Relaxed point defects in TiNiSi (Pnma)

Each is one defect in a periodic cell, named by the atoms that it adds and removes. Nearby atoms may have rearranged, and its site needn't be the most stable one. Unless it was free, the lattice is the bulk crystal's, which may come from another functional.

One interstitial O atom (Ni8OSi8Ti8), relaxed in r2SCAN with the lattice free:
25
Lattice="12.455 0 0.0327 18.6825 3.6558 0.0491 18.7009 0 7.0634" pbc="T T T"
Ni 20.93 2.751 0.381
Ni 27.208 2.751 0.529
Si 23.283 2.751 0.845
Si 17.089 2.751 0.904
Ti 18.855 0.845 1.293
Ti 12.628 1 1.276
Ti 15.774 0.917 2.314
Ti 22.001 0.928 2.331
Si 32.384 2.751 2.572
Si 26.433 2.751 2.74
Ni 24.161 2.751 3.142
O 33.987 2.751 3.134
Ni 30.255 2.751 3.174
Ni 19.577 0.902 3.978
Ni 25.804 0.943 3.994
Si 17.315 0.937 4.441
Si 23.542 0.909 4.458
Ti 27.95 2.751 4.85
Ti 34.267 2.751 5
Ti 31.084 2.751 5.814
Ti 37.289 2.751 5.84
Si 26.631 0.909 6.215
Si 32.858 0.937 6.231
Ni 22.722 0.937 6.681
Ni 28.949 0.909 6.698
